Relaxed crystal structures

CuI (F-43m), relaxed in r2SCANh:
{"group": "F-43m", "cell": {"a": 6.039}, "sites": [["Cu", "4a", 0, 0, 0], ["I", "4c", 0.25, 0.25, 0.25]]}
